Relaxed structures: I4/mcm Ta5Si3(110) on Fm-3m VH2(110)

2 cells of Ta5Si3(110) on 6 of VH2(110), with [001] along [1-1-2]; the film is strained by +3.1% and +0.8% in the plane and −0.9% along its normal. The learned potential PET-MAD placed the film on the substrate, for up to three pairs of terminations. DFT then relaxed up to 6 Å on each side of the interface, with the rest of the substrate held and the rest of the film rigid, and the same atoms of each slab alone.

The interface (84 H, 24 Si, 40 Ta and 42 V atoms), relaxed in r2SCAN+rVV10:
190
Lattice="2.9569 4.1818 0 -11.8278 8.3635 0 0 0 38.4" pbc="T T F"
H -4.424 3.163 7.577
H -1.467 3.163 7.577
H 1.49 3.163 7.577
H -4.427 5.184 7.58
H -1.47 5.184 7.58
H 1.487 5.184 7.58
H -10.338 7.345 7.577
H -7.381 7.345 7.577
H -4.424 7.345 7.577
H -10.341 9.365 7.58
H -7.384 9.365 7.58
H -4.427 9.365 7.58
V -2.946 4.173 8.003
V 0.011 4.173 8.003
V -8.86 8.354 8.003
V -5.903 8.354 8.003
V -2.946 8.354 8.003
V -8.86 12.536 8.003
V -1.48 2.089 9.07
V 1.476 2.089 9.07
V -7.394 6.271 9.07
V -4.437 6.271 9.07
V -1.48 6.271 9.07
V -7.394 10.453 9.07
H -0.001 1.143 9.217
H -2.958 3.031 9.223
H -0.001 3.031 9.223
H -5.915 5.325 9.217
H -2.958 5.325 9.217
H -0.001 5.325 9.217
H -8.872 7.213 9.223
H -5.915 7.213 9.223
H -2.958 7.213 9.223
H -8.872 9.507 9.217
H -5.915 9.507 9.217
H -8.872 11.395 9.223
H -1.479 1.062 10.6
H -1.479 3.116 10.6
H 1.478 3.116 10.6
V -2.958 4.182 10.611
V -0.001 4.182 10.611
V 2.956 4.182 10.611
H -7.393 5.243 10.6
H -4.436 5.243 10.6
H -1.479 5.243 10.6
H -7.393 7.298 10.6
H -4.436 7.298 10.6
H -1.479 7.298 10.6
V -8.872 8.364 10.611
V -5.915 8.364 10.611
V -2.958 8.364 10.611
H -10.35 9.425 10.6
H -7.393 9.425 10.6
H -7.393 11.48 10.6
H 0 1.045 12.064
V -1.478 2.091 12.064
V 1.478 2.091 12.064
H -2.957 3.136 12.064
H 0 3.136 12.064
H -5.914 5.227 12.064
H -2.957 5.227 12.064
H 0 5.227 12.064
V -7.392 6.273 12.064
V -4.435 6.273 12.064
V -1.478 6.273 12.064
H -8.871 7.318 12.064
H -5.914 7.318 12.064
H -2.957 7.318 12.064
H -8.871 9.409 12.064
H -5.914 9.409 12.064
V -7.392 10.454 12.064
H -8.871 11.5 12.064
H -1.525 3.103 13.541
H 1.49 3.193 13.485
V -0.046 4.167 13.539
H -7.38 5.244 13.541
H -4.45 5.191 13.52
H -1.53 5.195 13.537
H 1.467 5.172 13.486
H -4.448 7.302 13.541
H -10.297 7.351 13.537
H -7.377 7.355 13.519
V -2.973 8.338 13.541
V -11.781 8.379 13.539
V -5.898 8.389 13.541
H -10.302 9.444 13.542
V -2.994 4.137 13.553
H -1.517 7.246 13.591
V -8.833 8.409 13.552
H -7.354 9.48 13.59
H 0.037 1.197 14.868
H -0.038 2.988 14.87
V -1.651 1.966 14.967
H -3.098 3.023 14.988
H -5.957 5.197 15.004
V -4.451 6.214 14.993
V -7.377 6.333 14.993
H -2.977 7.237 14.983
H -5.871 7.35 15.005
H -8.73 9.524 14.988
H -5.894 9.492 14.982
V -10.176 10.583 14.967
H -0.158 5.019 15.102
H -3.006 5.075 15.128
V -1.563 6.122 15.077
H -8.822 7.471 15.128
V -7.308 10.605 15.074
H -8.711 11.71 15.103
H 1.671 3.377 16.361
H -4.543 5.031 16.365
H 1.284 4.99 16.361
H -7.285 7.517 16.364
V 0.297 0.547 16.486
V -0.291 3.64 16.488
H -7.32 5.436 16.517
H -4.509 7.113 16.517
V -3.093 8.239 16.452
V -5.78 8.492 16.452
H -1.864 2.708 16.604
V -3.152 3.896 16.561
V -8.679 8.651 16.563
H -9.959 9.845 16.606
H -1.68 7.029 16.74
H -7.193 9.702 16.741
H -1.435 4.821 17.259
H -10.384 7.731 17.254
Ta 0.493 5.545 18.018
Ta -9.361 11.192 18.019
Ta -4.54 5.748 18.11
Ta -7.286 6.802 18.111
Si 0.002 2.092 18.404
Si -4.435 8.366 18.475
Ta -2.048 3.99 19.006
Ta -2.138 7.084 19.004
Ta -9.777 8.566 19.008
Ta -6.732 9.649 19.004
Si -0.404 5.628 20.521
Si -8.465 11.105 20.521
Ta -0.726 1.027 20.598
Ta 0.728 3.161 20.598
Si -3.97 4.938 20.553
Ta -6.627 5.228 20.646
Ta -5.2 7.323 20.646
Si -7.857 7.613 20.553
Ta -2.073 3.594 21.932
Ta -2.327 6.904 21.93
Ta -9.754 8.957 21.933
Ta -6.543 9.828 21.93
Si 0 2.094 22.876
Si -4.435 8.366 22.902
Ta 0.27 5.071 23.02
Ta -4.672 5.423 23.041
Ta -7.155 7.127 23.041
Ta -9.14 11.661 23.019
Si -3.696 3.139 24.014
Si -2.217 5.231 24.015
Si -9.609 7.322 24.015
Si -8.131 9.412 24.014
Ta -1.219 2.953 25.008
Ta -3.219 7.508 25.009
Ta -5.655 9.226 25.008
Ta -10.611 9.599 25.009
Si 1.478 4.181 25.188
Si -5.914 6.272 25.188
Ta -3.826 4.8 26.065
Ta -0.608 5.657 26.065
Ta -8 7.748 26.065
Ta -8.262 11.073 26.065
Ta -0.741 1.048 27.505
Ta 0.735 3.136 27.502
Si -1.954 3.467 27.487
Ta -6.657 5.227 27.502
Si -2.491 6.983 27.487
Ta -5.176 7.321 27.505
Si -9.883 9.074 27.487
Si -6.39 9.739 27.487
Ta -3.844 4.811 28.88
Ta -0.589 5.647 28.873
Ta -7.982 7.738 28.873
Ta -8.28 11.083 28.88
Ta -1.217 2.952 29.925
Si 1.474 4.178 29.902
Si -5.918 6.268 29.902
Ta -3.221 7.505 29.926
Ta -5.652 9.225 29.925
Ta -10.613 9.596 29.926
Si -3.697 3.134 30.914
Si -2.213 5.228 30.913
Si -9.605 7.319 30.913
Si -8.133 9.407 30.914

The strained slab of I4/mcm Ta5Si3(110) alone (24 Si and 40 Ta atoms), relaxed in r2SCAN+rVV10:
64
Lattice="2.9569 4.1818 0 -11.8278 8.3635 0 0 0 25.92" pbc="T T F"
Si 0.002 2.094 6.59
Ta 0.337 4.989 6.642
Ta -4.78 5.472 6.642
Ta -7.065 7.086 6.639
Si -4.439 8.371 6.59
Ta -9.206 11.739 6.64
Ta -2.093 3.573 7.578
Ta -2.346 6.89 7.578
Ta -9.735 8.979 7.582
Ta -6.532 9.848 7.583
Ta -0.746 1.047 8.994
Ta 0.738 3.146 8.995
Si -3.978 4.907 8.976
Ta -6.651 5.235 8.995
Si -0.462 5.557 8.977
Ta -5.178 7.318 8.994
Si -7.852 7.645 8.978
Si -8.416 11.181 8.978
Ta -2.082 3.566 10.373
Ta -2.357 6.898 10.373
Ta -9.748 8.988 10.373
Ta -6.519 9.84 10.373
Si -0.002 2.094 11.292
Si -4.439 8.367 11.292
Ta 0.25 5.053 11.468
Ta -4.69 5.411 11.468
Ta -7.142 7.144 11.469
Ta -9.125 11.684 11.469
Si -3.698 3.141 12.449
Si -2.219 5.233 12.45
Si -9.612 7.324 12.45
Si -8.134 9.414 12.449
Ta -1.222 2.955 13.443
Ta -3.221 7.51 13.444
Ta -5.657 9.228 13.443
Ta -10.613 9.601 13.444
Si 1.476 4.183 13.624
Si -5.916 6.274 13.624
Ta -3.829 4.803 14.5
Ta -0.61 5.659 14.501
Ta -8.002 7.75 14.501
Ta -8.264 11.075 14.5
Ta -0.743 1.05 15.94
Ta 0.733 3.138 15.937
Si -1.957 3.469 15.922
Ta -6.66 5.229 15.937
Si -2.493 6.986 15.922
Ta -5.179 7.323 15.94
Si -9.886 9.076 15.922
Si -6.392 9.742 15.922
Ta -3.846 4.813 17.316
Ta -0.592 5.65 17.308
Ta -7.984 7.74 17.308
Ta -8.282 11.085 17.316
Si 1.472 4.18 18.337
Si -5.92 6.271 18.337
Ta -1.219 2.954 18.361
Ta -3.223 7.508 18.361
Ta -5.655 9.227 18.361
Ta -10.616 9.598 18.361
Si -3.7 3.136 19.349
Si -2.215 5.23 19.348
Si -9.607 7.321 19.348
Si -8.135 9.409 19.349

The interface (84 H, 24 Si, 40 Ta and 42 V atoms), relaxed in r2SCAN+rVV10:
190
Lattice="2.9569 4.1818 0 -11.8278 8.3635 0 0 0 36" pbc="T T F"
H -4.424 3.163 6.567
H -1.467 3.163 6.567
H 1.49 3.163 6.567
H -4.427 5.184 6.57
H -1.47 5.184 6.57
H 1.487 5.184 6.57
H -10.338 7.345 6.567
H -7.381 7.345 6.567
H -4.424 7.345 6.567
H -10.341 9.365 6.57
H -7.384 9.365 6.57
H -4.427 9.365 6.57
V -2.946 4.173 6.993
V 0.011 4.173 6.993
V -8.86 8.354 6.993
V -5.903 8.354 6.993
V -2.946 8.354 6.993
V -8.86 12.536 6.993
V -1.48 2.089 8.06
V 1.476 2.089 8.06
V -7.394 6.271 8.06
V -4.437 6.271 8.06
V -1.48 6.271 8.06
V -7.394 10.453 8.06
H -0.001 1.143 8.207
H -2.958 3.031 8.213
H -0.001 3.031 8.213
H -5.915 5.325 8.207
H -2.958 5.325 8.207
H -0.001 5.325 8.207
H -8.872 7.213 8.213
H -5.915 7.213 8.213
H -2.958 7.213 8.213
H -8.872 9.507 8.207
H -5.915 9.507 8.207
H -8.872 11.395 8.213
H -1.479 1.062 9.59
H -1.479 3.116 9.59
H 1.478 3.116 9.59
V -2.958 4.182 9.601
V -0.001 4.182 9.601
V 2.956 4.182 9.601
H -7.393 5.243 9.59
H -4.436 5.243 9.59
H -1.479 5.243 9.59
H -7.393 7.298 9.59
H -4.436 7.298 9.59
H -1.479 7.298 9.59
V -8.872 8.364 9.601
V -5.915 8.364 9.601
V -2.958 8.364 9.601
H -10.35 9.425 9.59
H -7.393 9.425 9.59
H -7.393 11.48 9.59
H 0 1.045 11.054
V -1.478 2.091 11.054
V 1.478 2.091 11.054
H -2.957 3.136 11.054
H 0 3.136 11.054
H -5.914 5.227 11.054
H -2.957 5.227 11.054
H 0 5.227 11.054
V -7.392 6.273 11.054
V -4.435 6.273 11.054
V -1.478 6.273 11.054
H -8.871 7.318 11.054
H -5.914 7.318 11.054
H -2.957 7.318 11.054
H -8.871 9.409 11.054
H -5.914 9.409 11.054
V -7.392 10.454 11.054
H -8.871 11.5 11.054
H 1.476 3.113 12.536
H -4.398 3.219 12.491
V -2.898 4.236 12.524
V 0.037 4.231 12.517
H -4.411 5.229 12.516
H -4.43 7.343 12.496
V -8.906 8.301 12.512
V -5.951 8.321 12.524
H -7.424 9.349 12.492
H -10.369 9.359 12.491
H -4.464 9.365 12.507
H -7.437 11.45 12.542
H -1.435 1.118 12.586
H -1.443 3.16 12.55
V -5.911 4.206 12.557
V 2.937 4.167 12.58
H -1.415 5.318 12.582
H -7.421 7.254 12.567
H -2.838 5.449 13.848
H 0.07 5.481 13.86
V -4.413 6.324 13.941
H -8.92 7.133 13.897
H 0.135 3.2 13.996
V -7.399 6.117 14.029
H -5.962 7.208 13.964
H -8.966 9.25 14.01
H -5.985 9.313 14.009
V -7.497 10.338 13.988
V -10.366 10.352 13.973
H -8.915 11.429 14.035
H -0.026 0.978 14.135
H -2.789 3.402 14.127
H -5.843 5.192 14.117
V -1.363 6.546 14.055
H -2.984 7.422 14.093
V -1.364 2.223 14.156
V 0.473 4.469 15.245
H -7.598 9.082 15.31
H -1.195 3.565 15.443
H -4.381 3.748 15.45
H -7.528 7.163 15.442
V -9.198 8.056 15.406
V -6.013 8.182 15.422
H 1.449 2.966 15.487
V -2.646 4.785 15.48
H -4.5 9.217 15.537
H -1.006 5.646 15.638
H -10.443 9.304 15.623
H -7.626 11.084 15.639
V -8.897 12.351 15.666
H -3.954 5.957 15.755
V -3.473 7.688 15.891
H -1.111 1.278 15.965
H -5.125 7.036 16.39
Ta -3.763 2.871 17.036
Ta -7.755 6.254 17.089
Ta -7.877 9.718 17.064
Ta -0.809 3.953 17.298
Si 1.688 2.645 17.811
Si -5.713 4.686 17.933
Ta -1.199 1.217 18.07
Ta -3.129 5.76 18.14
Ta -10.317 8.201 18.11
Ta -5.415 7.718 18.171
Si -7.894 7.916 19.12
Si -2.212 3.473 19.23
Si -0.67 5.619 19.241
Si -6.423 10.013 19.151
Ta 0.375 3.355 20.084
Ta -4.63 3.713 20.127
Ta -6.965 5.573 20.123
Ta -8.914 10.166 20.094
Si 0.133 0.484 20.269
Si -4.304 6.725 20.311
Ta -1.975 1.881 21.231
Ta -2.264 5.206 21.236
Ta -9.535 7.441 21.19
Ta -6.359 8.278 21.195
Ta 0.881 1.522 22.616
Si -3.829 3.283 22.616
Ta 2.351 3.607 22.616
Si -0.334 3.928 22.616
Ta -5.041 5.697 22.616
Si -7.726 6.019 22.616
Ta -3.554 7.794 22.616
Si -8.264 9.555 22.616
Ta -1.952 1.951 24.039
Ta -2.208 5.265 24.041
Ta -9.6 7.356 24.041
Ta -6.388 8.223 24.039
Si 0.137 0.472 24.921
Si -4.298 6.745 24.921
Ta 0.388 3.433 25.095
Ta -4.545 3.783 25.095
Ta -7.005 5.524 25.095
Ta -8.98 10.056 25.095
Si -2.08 3.605 26.139
Si -0.603 5.697 26.14
Si -7.995 7.788 26.14
Si -6.515 9.878 26.139
Ta -1.072 1.324 27.014
Ta -3.091 5.886 27.014
Ta -5.507 7.596 27.014
Ta -10.483 7.977 27.014
Si 1.613 2.558 27.213
Si -5.78 4.649 27.213
Ta -3.706 3.186 28.254
Ta -0.458 4.027 28.257
Ta -7.85 6.118 28.257
Ta -8.142 9.459 28.254
Ta 0.872 1.513 29.412
Ta 2.359 3.615 29.406
Ta -5.034 5.706 29.406
Ta -3.564 7.786 29.412
Si -1.76 1.812 29.538
Si -2.404 5.403 29.535
Si -9.797 7.494 29.535
Si -6.196 8.085 29.538

The strained slab of I4/mcm Ta5Si3(110) alone (24 Si and 40 Ta atoms), relaxed in r2SCAN+rVV10:
64
Lattice="2.9569 4.1818 0 -11.8278 8.3635 0 0 0 25.6" pbc="T T F"
Ta -3.526 3.023 6.637
Ta -0.673 4.142 6.637
Ta -8.066 6.233 6.637
Ta -7.961 9.296 6.637
Si 1.596 2.537 7.17
Si -5.796 4.628 7.17
Ta -1.153 1.345 7.608
Ta -3.046 5.821 7.608
Ta -5.588 7.618 7.608
Ta -10.438 7.912 7.608
Si -2.1 3.583 8.654
Si -0.621 5.673 8.654
Si -8.014 7.764 8.654
Si -6.536 9.855 8.654
Ta 0.39 3.39 9.488
Ta -4.59 3.775 9.489
Ta -7.003 5.48 9.488
Ta -9.025 10.048 9.489
Si 0.118 0.446 9.718
Si -4.317 6.719 9.718
Ta -1.966 1.918 10.644
Ta -2.233 5.246 10.645
Ta -9.626 7.337 10.645
Ta -6.402 8.191 10.644
Ta 0.861 1.496 12.039
Si -3.849 3.257 12.04
Ta 2.331 3.581 12.04
Si -0.354 3.903 12.04
Ta -5.061 5.672 12.04
Si -7.746 5.993 12.04
Ta -3.574 7.769 12.039
Si -8.284 9.53 12.04
Ta -1.972 1.925 13.463
Ta -2.228 5.24 13.465
Ta -9.62 7.331 13.465
Ta -6.408 8.198 13.463
Si 0.117 0.447 14.345
Si -4.318 6.719 14.345
Ta 0.368 3.408 14.519
Ta -4.565 3.758 14.519
Ta -7.025 5.499 14.519
Ta -9 10.03 14.519
Si -2.1 3.579 15.563
Si -0.623 5.671 15.563
Si -8.015 7.762 15.563
Si -6.535 9.852 15.563
Ta -1.092 1.298 16.439
Ta -3.111 5.861 16.438
Ta -5.527 7.571 16.439
Ta -10.504 7.952 16.438
Si 1.593 2.533 16.637
Si -5.8 4.623 16.637
Ta -3.726 3.161 17.678
Ta -0.478 4.001 17.681
Ta -7.871 6.092 17.681
Ta -8.162 9.433 17.678
Ta 0.852 1.488 18.836
Ta 2.339 3.589 18.83
Ta -5.054 5.68 18.83
Ta -3.584 7.76 18.836
Si -1.78 1.786 18.962
Si -2.425 5.378 18.959
Si -9.817 7.468 18.959
Si -6.216 8.059 18.962

The interface (84 H, 24 Si, 40 Ta and 42 V atoms), relaxed in r2SCAN+rVV10:
190
Lattice="2.9569 4.1818 0 -11.8278 8.3635 0 0 0 38.4" pbc="T T F"
H -4.424 3.163 7.586
H -1.467 3.163 7.586
H 1.49 3.163 7.586
H -4.427 5.184 7.589
H -1.47 5.184 7.589
H 1.487 5.184 7.589
H -10.338 7.345 7.586
H -7.381 7.345 7.586
H -4.424 7.345 7.586
H -10.341 9.365 7.589
H -7.384 9.365 7.589
H -4.427 9.365 7.589
V -2.946 4.173 8.011
V 0.011 4.173 8.011
V -8.86 8.354 8.011
V -5.903 8.354 8.011
V -2.946 8.354 8.011
V -8.86 12.536 8.011
V -1.48 2.089 9.078
V 1.476 2.089 9.078
V -7.394 6.271 9.078
V -4.437 6.271 9.078
V -1.48 6.271 9.078
V -7.394 10.453 9.078
H -0.001 1.143 9.226
H -2.958 3.031 9.231
H -0.001 3.031 9.231
H -5.915 5.325 9.226
H -2.958 5.325 9.226
H -0.001 5.325 9.226
H -8.872 7.213 9.231
H -5.915 7.213 9.231
H -2.958 7.213 9.231
H -8.872 9.507 9.226
H -5.915 9.507 9.226
H -8.872 11.395 9.231
H -1.479 1.062 10.608
H -1.479 3.116 10.608
H 1.478 3.116 10.608
V -2.958 4.182 10.62
V -0.001 4.182 10.62
V 2.956 4.182 10.62
H -7.393 5.243 10.608
H -4.436 5.243 10.608
H -1.479 5.243 10.608
H -7.393 7.298 10.608
H -4.436 7.298 10.608
H -1.479 7.298 10.608
V -8.872 8.364 10.62
V -5.915 8.364 10.62
V -2.958 8.364 10.62
H -10.35 9.425 10.608
H -7.393 9.425 10.608
H -7.393 11.48 10.608
H 0 1.045 12.073
V -1.478 2.091 12.073
V 1.478 2.091 12.073
H -2.957 3.136 12.073
H 0 3.136 12.073
H -5.914 5.227 12.073
H -2.957 5.227 12.073
H 0 5.227 12.073
V -7.392 6.273 12.073
V -4.435 6.273 12.073
V -1.478 6.273 12.073
H -8.871 7.318 12.073
H -5.914 7.318 12.073
H -2.957 7.318 12.073
H -8.871 9.409 12.073
H -5.914 9.409 12.073
V -7.392 10.454 12.073
H -8.871 11.5 12.073
H 1.461 3.165 13.505
V -5.91 4.183 13.549
V 2.945 4.187 13.512
H -10.353 7.339 13.514
H -4.433 7.329 13.544
V -8.867 8.35 13.513
V -5.907 8.357 13.549
H -10.352 9.379 13.507
H -7.384 9.375 13.502
H -4.432 3.134 13.571
H -1.477 3.125 13.571
V -2.947 4.18 13.562
V -0.011 4.194 13.554
H -7.391 5.24 13.57
H -4.423 5.218 13.558
H -1.479 5.23 13.562
H 1.462 5.234 13.554
H -7.379 7.309 13.556
V 1.427 2.09 14.935
H -8.883 9.461 14.916
V -7.36 10.437 14.94
H -8.879 11.43 14.909
H -0.046 1.039 15.004
V -1.481 2.083 15.048
H -5.932 5.235 15.02
H -2.924 5.229 15.045
V -4.445 6.276 15.02
H -8.85 7.313 15.01
H -2.959 7.31 15.014
H -2.932 3.155 15.065
H -0.023 3.155 15.057
H 0.025 5.208 15.109
V -7.398 6.283 15.059
V -1.447 6.273 15.053
H -5.947 7.33 15.082
H -5.905 9.388 15.057
H -4.492 5.128 16.34
H -4.39 3.27 16.357
H -10.306 7.306 16.371
V -8.856 8.475 16.398
H -10.453 9.401 16.367
V -8.959 12.418 16.385
H 1.431 2.986 16.486
V -3.131 8.337 16.493
H -7.403 9.539 16.491
H -1.372 3.101 16.584
V 0.122 4.191 16.608
V -2.789 4.254 16.576
H -4.619 7.276 16.594
V -6.096 8.337 16.596
H -4.58 9.439 16.585
H -1.248 5.349 16.824
H -1.363 0.967 17.115
H -7.566 7.383 17.12
Si -3.058 6.28 18.064
Si -8.927 10.434 18.175
Si -4.511 4.169 18.269
Si -10.404 8.335 18.298
Ta 1.854 4.334 19.007
Ta -0.567 5.98 19.016
Ta -7.891 8.17 19.007
Si -0.747 3.163 19.113
Ta -5.516 6.48 19.092
Si -5.315 9.331 19.122
Ta -2.866 4.6 20.138
Ta -3.195 7.899 20.152
Ta -10.544 10.037 20.195
Ta -7.332 10.833 20.207
Ta -1.55 2.082 21.497
Si 2.614 3.84 21.532
Ta -0.067 4.177 21.523
Si -4.774 5.9 21.532
Ta -7.458 6.232 21.508
Si -1.271 6.585 21.51
Ta -5.986 8.314 21.532
Si -8.665 8.657 21.53
Ta -2.887 4.579 22.944
Ta -3.16 7.904 22.947
Ta -10.56 10.004 22.956
Ta -7.323 10.85 22.961
Si -0.811 3.107 23.832
Si -5.246 9.38 23.832
Ta 1.887 4.34 24.012
Ta -0.548 6.056 24.012
Ta -5.505 6.431 24.012
Ta -7.94 8.146 24.012
Si -4.505 4.152 25.007
Si -3.026 6.244 25.008
Si -10.418 8.334 25.008
Si -8.94 10.424 25.007
Ta 0.408 2.248 26.002
Ta -2.028 3.966 26.001
Ta -4.027 8.521 26.002
Ta -6.463 10.239 26.001
Si 0.665 5.191 26.184
Si -6.727 7.282 26.184
Ta -4.639 5.816 27.08
Ta -1.414 6.669 27.081
Ta -8.806 8.759 27.081
Ta -9.075 12.088 27.08
Si 1.13 1.726 28.473
Ta -1.549 2.063 28.5
Ta -0.077 4.147 28.503
Si -2.76 4.477 28.47
Ta -7.469 6.238 28.503
Si -3.305 7.998 28.473
Ta -5.985 8.335 28.5
Si -7.196 10.749 28.47
Ta -4.639 5.815 29.887
Ta -1.415 6.666 29.885
Ta -8.808 8.757 29.885
Ta -9.074 12.088 29.887
Ta 0.325 2.297 30.812
Ta -1.957 3.904 30.81
Ta -4.111 8.57 30.812
Ta -6.393 10.177 30.81
Si 0.671 5.196 30.893
Si -6.721 7.287 30.893

The strained slab of I4/mcm Ta5Si3(110) alone (24 Si and 40 Ta atoms), relaxed in r2SCAN+rVV10:
64
Lattice="2.9569 4.1818 0 -11.8278 8.3635 0 0 0 25.92" pbc="T T F"
Si -4.55 4.147 6.547
Si -3.072 6.237 6.547
Si -10.464 8.328 6.547
Si -8.985 10.42 6.547
Si -0.854 3.102 7.595
Ta 1.858 4.32 7.571
Ta -0.609 6.064 7.571
Ta -5.535 6.411 7.571
Ta -8.002 8.155 7.571
Si -5.289 9.374 7.595
Ta -2.925 4.566 8.576
Ta -3.218 7.909 8.575
Ta -10.611 10 8.575
Ta -7.361 10.838 8.576
Ta -1.599 2.048 9.99
Si 2.584 3.807 9.986
Ta -0.11 4.154 9.99
Si -4.809 5.898 9.986
Ta -7.502 6.245 9.99
Si -1.335 6.577 9.986
Ta -6.034 8.321 9.99
Si -8.728 8.668 9.986
Ta -2.938 4.574 11.419
Ta -3.206 7.901 11.419
Ta -10.598 9.992 11.419
Ta -7.374 10.847 11.419
Si -0.856 3.101 12.291
Si -5.291 9.374 12.291
Ta 1.843 4.334 12.471
Ta -0.593 6.049 12.471
Ta -5.55 6.425 12.471
Ta -7.985 8.14 12.471
Si -4.55 4.146 13.466
Si -3.071 6.237 13.467
Si -10.463 8.328 13.467
Si -8.985 10.418 13.466
Ta 0.363 2.242 14.461
Ta -2.073 3.96 14.46
Ta -4.072 8.514 14.461
Ta -6.508 10.232 14.46
Si 0.62 5.185 14.643
Si -6.772 7.276 14.643
Ta -4.684 5.809 15.539
Ta -1.459 6.662 15.54
Ta -8.851 8.753 15.54
Ta -9.12 12.082 15.539
Si 1.085 1.72 16.932
Si -2.805 4.471 16.929
Si -3.35 7.992 16.932
Si -7.241 10.743 16.929
Ta -1.594 2.056 16.96
Ta -0.122 4.141 16.962
Ta -7.514 6.232 16.962
Ta -6.03 8.329 16.96
Ta -4.684 5.809 18.347
Ta -1.46 6.66 18.344
Ta -8.853 8.75 18.344
Ta -9.119 12.081 18.347
Ta 0.28 2.291 19.271
Ta -2.002 3.898 19.269
Ta -4.156 8.564 19.271
Ta -6.438 10.17 19.269
Si 0.626 5.19 19.353
Si -6.766 7.281 19.353
